Relaxed surfaces of Sc3Nb2Fe8Zn2 (I-4)

Miller indices refer to the conventional cell with roughly a = 11.2 Å, c = 7.1 Å. A slab's termination, or an adsorbate's site, needn't be the most stable one. Unless it was free, the lattice is the bulk crystal's, which may come from another functional.

A (101) slab (32 Fe, 8 Nb, 12 Sc and 8 Zn atoms, net moment 56 μB), relaxed in r2SCAN with the first 23 atoms held:
60
Lattice="8.6101 0 0 1.447 8.4876 0 0 0 26.4427" pbc="T T F"
Fe 0.789 2.087 11.088
Fe 4.967 2.03 11.173
Sc 5.752 4.854 11.545
Fe 8.668 4.38 11.601
Nb 2.893 3.816 11.879
Zn 7.178 2.454 12.3
Zn 3.603 6.644 12.281
Zn 7.878 6.672 12.278
Sc 2.9 0.936 12.755
Sc 0 0 13.035
Fe 5.642 0.486 12.991
Fe 0.81 2.872 13.408
Fe 4.997 2.798 13.498
Fe 5.73 6.997 13.58
Sc 1.423 5.55 13.891
Fe 4.319 5.064 14.098
Nb 7.125 4.638 14.272
Fe 2.893 3.172 14.669
Fe 7.867 7.425 14.721
Fe 3.586 7.302 14.786
Sc 7.2 1.727 15.13
Zn 1.455 1.205 15.281
Nb 4.362 0.763 15.41
Fe 3.435 5.591 7.594
Fe 7.244 0.879 7.696
Fe 7.92 5.188 7.707
Sc 4.337 8.148 7.906
Fe 7.199 7.546 8.241
Nb 1.404 7.075 8.476
Fe 5.746 5.674 8.735
Fe 0.641 1.323 8.798
Fe 5.059 1.28 8.871
Sc 1.54 4.041 9.065
Zn 4.37 3.653 9.277
Nb 7.226 3.164 9.424
Fe 3.634 5.983 9.841
Fe 2.883 1.658 9.95
Fe 7.901 5.923 9.884
Sc 7.133 0.267 10.433
Fe 2.881 8.267 10.479
Nb 5.707 7.791 10.617
Fe 1.472 6.293 10.965
Fe 0.768 3.541 15.848
Fe 5.012 3.488 15.828
Fe 1.43 7.701 15.888
Sc 5.725 6.295 16.317
Nb 2.832 5.311 16.527
Fe 8.596 5.834 16.457
Fe 7.23 3.885 16.974
Fe 3.486 8.138 17.114
Fe 7.966 8.075 17.087
Fe 5.752 1.855 17.416
Nb 8.581 1.687 17.596
Sc 2.915 2.384 17.635
Zn 5.04 4.153 18.205
Zn 5.752 8.394 18.199
Zn 0.851 4.29 18.3
Fe 4.17 6.408 18.505
Sc 1.479 7.148 18.611
Sc 7.187 5.886 18.917

A (101) slab (32 Fe, 8 Nb, 12 Sc and 8 Zn atoms, net moment 56.8 μB), relaxed in r2SCAN with the first 21 atoms held:
60
Lattice="8.6101 0 0 1.447 8.4876 0 0 0 26.7249" pbc="T T F"
Fe 8.668 4.38 11.51
Sc 5.752 4.854 11.455
Nb 2.893 3.816 11.788
Zn 7.178 2.454 12.209
Zn 3.603 6.644 12.19
Zn 7.878 6.672 12.187
Sc 2.9 0.936 12.664
Sc 0 0 12.944
Fe 5.642 0.486 12.9
Fe 0.81 2.872 13.317
Fe 4.997 2.798 13.408
Fe 5.73 6.997 13.489
Sc 1.423 5.55 13.801
Fe 4.319 5.064 14.007
Nb 7.125 4.638 14.181
Fe 2.893 3.172 14.578
Fe 7.867 7.425 14.631
Fe 3.586 7.302 14.695
Sc 7.2 1.727 15.04
Zn 1.455 1.205 15.191
Nb 4.362 0.763 15.319
Fe 7.249 0.889 7.62
Fe 7.921 5.187 7.638
Sc 4.344 8.118 7.857
Fe 7.197 7.566 8.188
Nb 1.379 7.07 8.446
Fe 0.653 1.316 8.707
Fe 5.749 5.696 8.691
Fe 5.051 1.3 8.761
Sc 1.571 4.03 8.945
Zn 4.394 3.674 9.239
Nb 7.248 3.161 9.337
Fe 3.575 6.007 9.664
Fe 7.907 5.922 9.802
Fe 2.892 1.663 9.851
Sc 7.114 0.285 10.363
Fe 2.891 8.269 10.385
Nb 5.691 7.786 10.53
Fe 1.478 6.278 10.882
Fe 0.795 2.093 10.991
Fe 4.959 2.032 11.08
Fe 5.01 3.484 15.751
Fe 0.76 3.561 15.751
Fe 1.439 7.695 15.784
Sc 5.73 6.308 16.229
Nb 2.849 5.311 16.438
Fe 8.604 5.832 16.364
Fe 7.222 3.879 16.891
Fe 7.935 8.097 16.955
Fe 3.515 8.153 17.041
Fe 5.78 1.909 17.415
Sc 2.921 2.396 17.536
Nb 8.53 1.563 17.597
Zn 5.06 4.191 18.134
Zn 0.818 4.269 18.181
Zn 5.746 8.445 18.158
Fe 4.22 6.442 18.416
Sc 1.535 7.106 18.577
Sc 7.247 6.067 18.868
Fe 6.678 0.477 19.126

A (110) slab (32 Fe, 8 Nb, 12 Sc and 8 Zn atoms, net moment 55.5 μB), relaxed in r2SCAN with the first 27 atoms held:
60
Lattice="7.0595 0 0 3.5297 7.8533 0 0 0 30.2466" pbc="T T F"
Fe 6.155 4.298 11.822
Fe 4.541 0.433 11.856
Nb 7.012 1.607 12.149
Fe 4.434 2.765 12.612
Fe 9.809 6.681 12.566
Sc 1.765 3.927 12.983
Fe 2.75 1.173 13.401
Fe 4.434 5.088 13.355
Nb 7.012 6.247 13.818
Fe 6.155 3.555 14.145
Fe 4.541 7.42 14.111
Sc 5.311 0.759 14.517
Zn 7.942 1.967 14.918
Zn 2.647 5.861 14.943
Nb 3.578 3.092 15.303
Fe 2.689 0.344 15.718
Fe 7.84 4.344 15.737
Sc 5.279 5.46 16.151
Fe 6.048 2.799 16.477
Fe 7.901 6.661 16.566
Sc 0 0 16.91
Fe 4.371 1.192 17.254
Fe 2.519 5.054 17.343
Sc 1.749 2.393 17.669
Fe 4.31 3.509 18.083
Fe 6.218 7.509 18.102
Nb 7.107 4.761 18.517
Nb 7.293 3.12 7.898
Fe 4.519 4.249 7.913
Fe 6.251 0.493 8.006
Sc 8.979 5.582 8.22
Sc 3.365 0.128 8.747
Fe 2.636 3.028 8.732
Fe 4.39 6.613 8.782
Fe 6.099 5.099 9.423
Fe 0.867 1.151 9.471
Sc 5.234 2.347 9.861
Fe 7.873 3.54 10.176
Fe 9.713 7.497 10.224
Nb 3.586 4.758 10.667
Zn 2.65 1.981 11.037
Zn 7.945 5.901 11.003
Sc 5.351 7.106 11.411
Zn 6.168 2.002 18.876
Zn 4.438 5.878 18.888
Sc 8.793 7.109 19.243
Fe 1 0.426 19.735
Fe 2.651 4.329 19.684
Nb 3.458 1.603 20.07
Fe 7.966 2.758 20.478
Fe 6.228 6.716 20.478
Sc 5.402 3.882 20.944
Fe 6.223 0.989 21.183
Fe 7.956 5.117 21.185
Nb 3.432 6.288 21.487
Fe 2.741 3.55 21.9
Fe 7.949 7.415 21.972
Sc 1.521 0.959 22.451
Zn 4.389 1.879 22.729
Zn 5.938 6.012 22.778

A (211) slab (48 Fe, 12 Nb, 18 Sc and 12 Zn atoms, net moment 86.2 μB), relaxed in r2SCAN with the first 30 atoms held:
90
Lattice="8.6101 0 0 4.269 12.4483 0 0 0 25.713" pbc="T T F"
Fe 5.024 6.12 11.512
Fe 5.06 1.203 11.636
Fe 5.09 3.651 11.574
Fe 7.178 4.953 11.566
Fe 9.353 6.146 11.649
Fe 2.881 7.362 11.57
Zn 5.007 8.708 11.607
Zn 9.342 8.702 11.636
Fe 9.314 11.215 11.631
Fe 0.637 1.268 11.734
Zn 2.879 2.45 11.654
Fe 9.269 3.716 11.653
Fe 7.144 10.072 11.676
Fe 4.966 11.239 11.711
Fe 11.433 12.423 11.655
Nb 7.164 2.459 13.079
Nb 2.801 4.958 13.197
Sc 7.163 7.452 13.154
Nb 11.486 10.014 13.166
Nb 7.201 12.378 13.174
Fe 10.131 7.354 13.633
Fe 10.007 12.422 13.631
Fe 1.389 2.562 13.7
Zn 5.708 4.953 13.657
Fe 5.747 9.998 13.687
Sc 4.264 7.45 14.131
Sc 0.024 0.03 14.157
Sc 4.305 2.477 14.17
Sc 8.573 4.947 14.201
Sc 8.629 9.93 14.19
Fe 7.962 1.136 7.528
Zn 7.886 3.715 7.537
Zn 10.062 9.907 7.549
Zn 3.635 3.737 7.561
Fe 12.158 11.208 7.591
Fe 5.735 12.329 7.615
Fe 3.575 1.131 7.673
Fe 3.688 6.22 7.652
Fe 7.828 6.232 7.695
Fe 5.778 7.46 7.656
Fe 3.62 8.707 7.692
Fe 7.903 8.657 7.748
Fe 7.924 11.218 7.669
Fe 5.803 2.346 7.763
Fe 10.079 5.15 7.781
Sc 1.433 2.467 8.928
Nb 5.749 9.947 8.897
Nb 5.774 4.978 9.018
Nb 10.085 7.428 8.999
Nb 10.022 12.402 9.005
Fe 4.384 2.395 9.579
Fe 8.632 5.006 9.624
Fe 4.302 7.426 9.564
Fe 8.549 10.003 9.621
Zn 4.29 12.423 9.66
Sc 7.189 2.458 10.081
Sc 2.9 4.946 10.128
Sc 7.179 7.467 10.119
Sc 11.486 9.939 10.105
Sc 7.145 12.415 10.143
Zn 2.169 1.246 15.709
Zn 6.465 1.252 15.69
Fe 2.166 3.753 15.729
Fe 4.265 5.005 15.705
Fe 2.163 6.224 15.723
Zn 8.605 7.45 15.705
Fe 6.387 8.712 15.738
Fe 10.783 8.677 15.691
Fe 4.302 9.96 15.679
Fe 10.759 11.143 15.655
Fe 6.43 11.163 15.717
Fe 8.613 12.368 15.71
Fe 8.617 2.609 15.805
Fe 6.365 3.775 15.831
Fe 6.37 6.236 15.827
Nb 4.293 2.615 17.073
Nb 8.641 4.931 17.148
Nb 4.213 7.476 17.06
Nb 8.622 10.006 17.078
Sc 0.016 0.009 17.207
Fe 7.208 2.619 17.747
Fe 2.823 5.022 17.705
Fe 7.134 7.463 17.74
Fe 7.221 12.353 17.709
Zn 11.442 9.93 17.807
Sc 5.64 0.115 18.238
Sc 5.693 5.05 18.25
Sc 5.813 9.885 18.22
Sc 1.541 2.517 18.294
Sc 9.956 7.453 18.264

A (100) slab (32 Fe, 8 Nb, 12 Sc and 8 Zn atoms, net moment 57.6 μB), relaxed in r2SCAN with the first 24 atoms held:
60
Lattice="7.0595 0 0 0 11.1063 0 0 0 25.5093" pbc="T T F"
Fe 4.434 1.084 10.793
Fe 0.841 6.639 10.751
Zn 2.647 8.353 11.333
Sc 1.765 0 11.351
Zn 2.647 2.754 11.369
Sc 3.53 5.553 11.351
Fe 4.434 10.022 11.91
Fe 0.841 4.467 11.951
Fe 6.155 0.558 12.435
Fe 6.218 6.153 12.437
Nb 7.012 8.876 12.402
Sc 5.279 3.324 12.506
Fe 0.78 2.243 13.003
Fe 4.541 7.839 13.024
Nb 3.578 1.051 13.581
Fe 2.519 3.88 13.637
Sc 1.781 6.708 13.58
Fe 2.75 9.454 13.594
Zn 0.882 11.088 14.105
Zn 4.412 5.571 14.151
Fe 6.048 1.673 14.619
Nb 0.048 4.503 14.674
Fe 6.279 7.205 14.661
Sc 5.311 9.951 14.675
Fe 4.299 8.018 7.648
Fe 0.793 2.263 7.807
Sc 5.235 1.177 7.969
Fe 6.254 3.931 8.104
Fe 6.135 9.368 8.102
Nb 0.03 6.758 8.282
Zn 4.445 5.637 8.565
Zn 0.924 11.048 8.551
Sc 1.885 4.389 9.034
Fe 2.542 7.22 9.043
Fe 2.736 1.547 9.149
Nb 3.539 10.022 9.192
Fe 0.849 8.857 9.637
Fe 4.538 3.261 9.681
Nb 7 2.207 10.23
Fe 6.225 4.95 10.261
Sc 5.256 7.799 10.277
Fe 6.163 10.534 10.252
Fe 4.371 3.327 15.225
Fe 1.002 8.83 15.221
Sc 1.726 2.181 15.705
Fe 2.646 4.988 15.764
Nb 3.5 7.799 15.791
Fe 2.634 10.539 15.818
Fe 4.377 1.068 16.322
Fe 0.937 6.658 16.343
Zn 6.213 2.893 16.882
Zn 6.202 8.405 16.895
Sc 5.481 5.696 17.046
Sc 6.902 0.141 17.125
Fe 4.27 9.875 17.322
Fe 1.06 4.4 17.423
Nb 3.61 3.394 17.569
Fe 2.789 6.112 17.808
Fe 2.586 0.541 17.86
Sc 1.724 8.869 17.978

A (121) slab (48 Fe, 12 Nb, 18 Sc and 12 Zn atoms, net moment 83.8 μB), relaxed in r2SCAN with the first 35 atoms held:
90
Lattice="8.6101 0 0 -4.269 12.4483 0 0 0 26.9691" pbc="T T F"
Sc 0.037 7.966 11.395
Zn 0.709 1.198 11.544
Zn 4.984 1.225 11.533
Zn 2.902 7.435 11.512
Nb 5.809 6.986 11.611
Fe 1.432 5.387 11.939
Sc 5.698 3.976 12.213
Fe -2.166 9.688 12.315
Fe -0.031 3.498 12.382
Fe 2.257 9.796 12.359
Nb 2.84 2.991 12.505
Fe 7.182 1.544 12.865
Sc -1.411 12.428 13.046
Fe 3.586 5.573 13.092
Fe -0.743 5.712 13.089
Nb 4.34 11.356 13.25
Fe 1.505 11.985 13.224
Zn 0.015 9.959 13.532
Fe -1.521 7.901 13.867
Sc 4.347 8.408 13.86
Fe 5.012 1.733 13.993
Fe 0.75 1.816 14
Sc 1.447 7.452 14.061
Fe 5.73 5.883 14.296
Sc 1.423 4.464 14.715
Fe -2.196 10.126 14.724
Nb 7.125 3.481 14.817
Fe 4.319 3.937 14.767
Fe 2.236 10.217 14.772
Fe 2.893 2.003 15.17
Sc 7.2 0.513 15.457
Zn -0.732 6.221 15.595
Zn 3.603 6.194 15.606
Zn -2.814 12.431 15.574
Nb 0.093 11.982 15.673
Zn 0.441 2.466 7.506
Zn 2.209 8.587 7.486
Zn -2.251 8.726 7.493
Fe 7.242 0.296 7.931
Nb 3.381 1.912 8.032
Sc -1.4 11.352 8.08
Fe -0.419 4.84 8.373
Fe 3.233 4.769 8.363
Fe 1.459 10.892 8.365
Nb 4.259 10.404 8.56
Fe 0.03 8.947 8.772
Sc 4.352 7.362 8.896
Fe 0.777 0.547 8.978
Fe 5.064 0.551 9.099
Fe -1.39 6.98 9.177
Nb 1.393 6.456 9.271
Zn 5.718 4.952 9.4
Sc 7.028 2.48 9.701
Fe 4.183 2.98 9.911
Sc 1.43 3.414 9.898
Fe -2.143 9.174 9.903
Fe 2.195 9.234 9.912
Fe 2.844 0.88 10.24
Fe 3.553 5.183 10.644
Fe -0.689 5.193 10.695
Fe -2.815 11.389 10.686
Sc 2.883 11.961 10.673
Nb -0.028 10.903 10.768
Fe 4.348 9.452 11.091
Fe 4.339 10.385 16.026
Sc -0.066 8.988 16.191
Fe 5.019 2.244 16.4
Fe 0.794 2.286 16.431
Fe 2.888 8.499 16.414
Nb 5.699 7.976 16.525
Fe 1.486 6.522 16.91
Sc 5.805 4.983 17.245
Fe -2.156 10.63 17.213
Fe 2.194 10.716 17.195
Nb 2.9 3.917 17.259
Fe 0.07 4.551 17.268
Zn 7.19 2.523 17.649
Fe 5.675 0.447 17.857
Sc 2.964 0.909 17.984
Fe -0.647 6.786 18.033
Sc 8.569 0.05 18.125
Fe 3.593 6.775 18.089
Fe 0.083 10.847 18.316
Nb 1.374 8.468 18.649
Fe 4.739 2.796 18.655
Fe 0.996 2.864 18.651
Fe -1.407 8.957 18.714
Sc 4.328 9.394 18.774
Fe 5.791 7.084 19.037
Sc 1.443 5.513 19.424

A (001) slab (48 Fe, 12 Nb, 18 Sc and 12 Zn atoms, net moment 85.7 μB), relaxed in r2SCAN with the first 30 atoms held:
90
Lattice="11.1063 0 0 0 11.1063 0 0 0 24.7514" pbc="T T F"
Fe 2.286 1.673 10.98
Fe 8.82 9.433 10.98
Fe 4.469 0.558 11.087
Zn 0.018 2.799 11.108
Fe 6.639 4.953 11.15
Fe 4.467 6.153 11.15
Zn 11.088 8.307 11.108
Fe 6.637 10.548 11.087
Fe 8.863 3.901 11.211
Fe 2.243 7.205 11.211
Nb 6.604 2.23 11.943
Nb 4.503 8.876 11.943
Sc 0 0 11.991
Nb 2.23 4.503 12.039
Nb 8.876 6.604 12.039
Fe 3.901 2.243 12.771
Fe 4.953 4.467 12.832
Fe 6.153 6.639 12.832
Fe 7.205 8.863 12.771
Zn 8.307 0.018 12.873
Fe 10.548 4.469 12.895
Fe 0.558 6.637 12.895
Zn 2.799 11.088 12.873
Fe 9.433 2.286 13.002
Fe 1.673 8.82 13.002
Sc 1.155 2.229 13.74
Sc 9.951 8.877 13.74
Sc 5.553 0 13.756
Sc 7.782 4.398 13.772
Sc 3.324 6.708 13.772
Zn 5.481 2.678 7.622
Zn 5.626 8.428 7.622
Fe 9.992 0.705 7.686
Fe 7.8 1.54 7.744
Fe 3.233 3.642 7.688
Fe 0.975 4.912 7.658
Fe 10.131 6.195 7.658
Fe 7.873 7.465 7.688
Fe 3.306 9.566 7.744
Fe 1.114 10.402 7.686
Sc 5.553 5.553 8.288
Nb 10.044 3.302 8.49
Nb 1.062 7.804 8.49
Nb 3.258 1.071 8.57
Nb 7.848 10.035 8.57
Fe 0.593 1.08 9.293
Fe 1.626 3.324 9.278
Zn 8.33 5.528 9.317
Zn 2.776 5.578 9.317
Fe 9.48 7.783 9.278
Fe 10.513 10.026 9.293
Fe 6.094 1.071 9.36
Fe 7.245 3.269 9.425
Fe 3.862 7.837 9.425
Fe 5.012 10.035 9.36
Sc 4.419 3.369 10.21
Sc 0 5.553 10.241
Sc 6.688 7.737 10.21
Sc 8.878 1.157 10.282
Sc 2.229 9.95 10.282
Zn 5.521 2.753 14.616
Fe 3.292 3.898 14.57
Fe 1.098 5.018 14.617
Fe 10.009 6.088 14.617
Fe 7.815 7.208 14.57
Zn 5.585 8.353 14.616
Fe 10.023 0.599 14.682
Fe 7.809 1.689 14.711
Fe 3.298 9.418 14.711
Fe 1.083 10.507 14.682
Nb 10.081 3.353 15.428
Nb 1.025 7.754 15.428
Nb 3.283 1.021 15.473
Nb 7.824 10.085 15.473
Sc 5.553 5.553 15.569
Fe 1.56 3.33 16.238
Fe 9.546 7.776 16.238
Fe 0.612 1.101 16.322
Fe 10.494 10.005 16.322
Fe 6.198 1.032 16.358
Fe 7.259 3.242 16.424
Zn 8.36 5.509 16.44
Zn 2.747 5.597 16.44
Fe 3.847 7.864 16.424
Fe 4.908 10.074 16.358
Sc 8.944 1.166 17.244
Sc 4.405 3.08 17.193
Sc 0 5.553 17.218
Sc 6.701 8.026 17.193
Sc 2.162 9.94 17.244

A (130) slab (48 Fe, 12 Nb, 18 Sc and 12 Zn atoms, net moment 87.7 μB), relaxed in r2SCAN with the first 30 atoms held:
90
Lattice="7.0595 0 0 3.5297 17.5606 0 0 0 24.6374" pbc="T T F"
Fe 2.519 0.815 11.01
Fe 0.841 2.6 11.034
Fe 6.218 4.353 10.962
Zn 4.412 6.162 10.972
Fe 2.625 7.928 10.991
Fe 7.964 9.653 10.971
Fe 6.279 11.43 10.977
Zn 9.707 14.951 11.013
Fe 7.84 16.662 10.981
Fe 4.541 13.184 11.06
Nb 7.107 6.997 11.821
Nb 7.012 14.103 11.847
Nb 0.048 0.028 11.929
Sc 3.53 3.512 11.875
Nb 3.482 10.482 11.902
Fe 7.901 4.425 12.716
Fe 2.519 6.21 12.739
Zn 6.177 9.634 12.737
Fe 8.071 11.401 12.689
Zn 4.412 0.862 12.777
Fe 6.218 2.671 12.787
Fe 4.31 7.922 12.769
Fe 2.75 13.154 12.773
Fe 4.434 14.932 12.779
Fe 6.155 16.657 12.758
Sc 5.279 5.313 13.624
Sc 8.808 8.736 13.637
Sc 5.311 12.286 13.586
Sc 8.824 15.805 13.631
Sc 1.781 1.763 13.675
Zn 6.138 7.938 7.527
Fe 2.401 11.255 7.532
Zn 4.494 16.727 7.521
Fe 6.106 0.897 7.605
Fe 4.625 2.709 7.558
Fe 2.623 4.53 7.569
Fe 8.052 6.196 7.574
Fe 4.303 9.525 7.61
Fe 7.94 13.074 7.636
Fe 6.345 15.108 7.611
Sc 3.504 14.029 8.108
Nb 7.05 3.574 8.443
Nb 3.463 7.117 8.409
Nb 7.078 10.521 8.521
Nb 7.129 17.509 8.532
Fe 4.465 4.407 9.137
Fe 0.821 0.934 9.237
Zn 2.651 2.609 9.191
Fe 6.227 6.056 9.166
Fe 7.953 7.913 9.247
Fe 2.625 9.64 9.239
Zn 4.407 11.426 9.23
Fe 7.928 14.889 9.247
Fe 9.601 16.749 9.211
Fe 6.2 13.218 9.25
Sc 1.777 5.277 10.125
Sc 5.285 8.764 10.144
Sc 5.222 15.784 10.101
Sc 5.311 1.754 10.165
Sc 8.882 12.311 10.172
Fe 6.261 0.877 14.51
Zn 2.643 4.408 14.474
Fe 7.883 6.137 14.533
Fe 4.384 9.651 14.539
Fe 2.663 11.387 14.506
Zn 7.961 13.18 14.466
Fe 6.169 14.937 14.501
Fe 4.412 16.659 14.5
Fe 4.51 2.626 14.603
Fe 6.059 7.848 14.559
Nb 7.091 3.575 15.292
Nb 3.535 6.992 15.305
Nb 3.566 14.047 15.251
Sc 7.055 10.589 15.421
Nb 6.98 17.517 15.357
Fe 1.03 0.846 16.159
Fe 2.718 2.624 16.233
Fe 4.442 4.388 16.223
Fe 6.204 6.048 16.195
Fe 2.654 9.696 16.192
Fe 4.391 11.475 16.169
Fe 6.114 13.24 16.24
Fe 7.849 14.969 16.231
Zn 7.97 7.891 16.333
Zn 9.693 16.64 16.308
Sc 5.384 1.781 16.996
Sc 1.87 5.169 17.105
Sc 5.132 8.772 17.064
Sc 8.908 12.453 17.109
Sc 5.285 15.739 17.087

A (310) slab (48 Fe, 12 Nb, 18 Sc and 12 Zn atoms, net moment 84.7 μB), relaxed in r2SCAN with the first 37 atoms held:
90
Lattice="7.0595 0 0 3.5297 17.5606 0 0 0 26.7582" pbc="T T F"
Fe 4.434 11.087 11.266
Nb 7.012 9.844 11.37
Fe 4.541 8.664 11.633
Fe 6.218 17.335 11.615
Sc 1.781 7.415 11.802
Zn 4.412 6.156 11.984
Zn 9.707 14.899 11.967
Nb 7.107 4.977 12.143
Fe 4.31 3.663 12.314
Fe 6.155 12.479 12.284
Sc 1.749 2.48 12.444
Fe 4.371 1.22 12.609
Fe 2.75 10.016 12.684
Sc 0 0 12.835
Fe 6.279 7.545 12.985
Fe 7.901 16.34 13.06
Sc 5.279 15.081 13.226
Fe 2.625 5.081 13.386
Fe 7.84 13.898 13.355
Nb 3.578 12.584 13.527
Zn 6.177 2.661 13.703
Zn 7.942 11.405 13.685
Sc 5.311 10.145 13.867
Fe 8.071 8.897 14.037
Fe 2.689 0.226 14.055
Nb 3.482 7.716 14.299
Fe 7.964 6.473 14.404
Fe 9.578 15.251 14.474
Sc 5.295 5.268 14.591
Fe 6.048 12.846 14.707
Fe 0.904 4.063 14.778
Nb 3.482 2.82 14.882
Fe 1.011 1.639 15.145
Fe 2.689 10.311 15.127
Sc 5.311 0.391 15.315
Zn 6.177 7.875 15.479
Zn 4.412 16.692 15.496
Fe 5.854 11.825 7.608
Fe 6.179 6.818 8.227
Sc 5.278 14.557 8.242
Zn 7.948 13.153 8.44
Fe 7.91 15.616 8.414
Zn 2.672 4.202 8.497
Sc 5.31 9.483 8.904
Nb 3.573 12.093 8.866
Fe 7.749 10.72 8.952
Sc 3.465 6.93 9.199
Fe 7.837 8.221 9.249
Fe 6.29 17.062 9.23
Fe 9.812 14.48 9.497
Sc 5.396 4.449 9.568
Fe 7.926 5.772 9.609
Fe 6.153 12.153 9.887
Fe 0.856 3.36 9.98
Zn 2.679 9.655 10.13
Zn 0.9 0.913 10.195
Nb 3.522 2.088 10.207
Sc 8.944 17.214 10.269
Fe 6.172 7.2 10.528
Fe 4.544 15.927 10.529
Nb 7.015 14.76 10.73
Fe 2.604 4.73 10.926
Fe 4.44 13.515 10.929
Sc 8.818 12.296 11.113
Fe 6.048 2.325 11.154
Nb 7.082 15.518 15.623
Fe 2.639 5.419 15.786
Fe 4.352 14.236 15.819
Sc 8.789 13.006 15.896
Fe 4.388 11.763 16.126
Fe 6.342 3.003 16.279
Fe 4.31 9.34 16.48
Fe 2.686 0.546 16.619
Sc 6.927 10.62 16.56
Fe 4.237 6.843 16.735
Nb 7.128 5.469 16.822
Sc 1.772 8.098 16.77
Fe 9.701 15.675 16.854
Zn 4.452 4.379 17.216
Zn 6.196 13.299 17.238
Fe 4.522 1.883 17.396
Fe 2.6 10.839 17.439
Sc 1.887 3.098 17.513
Nb 7.046 0.708 17.567
Fe 7.989 17.004 17.8
Fe 2.38 5.797 18.069
Nb 3.608 13.566 18.076
Fe 8.1 14.538 18.213
Sc 5.462 15.946 18.254
Fe 9.786 15.996 19.158
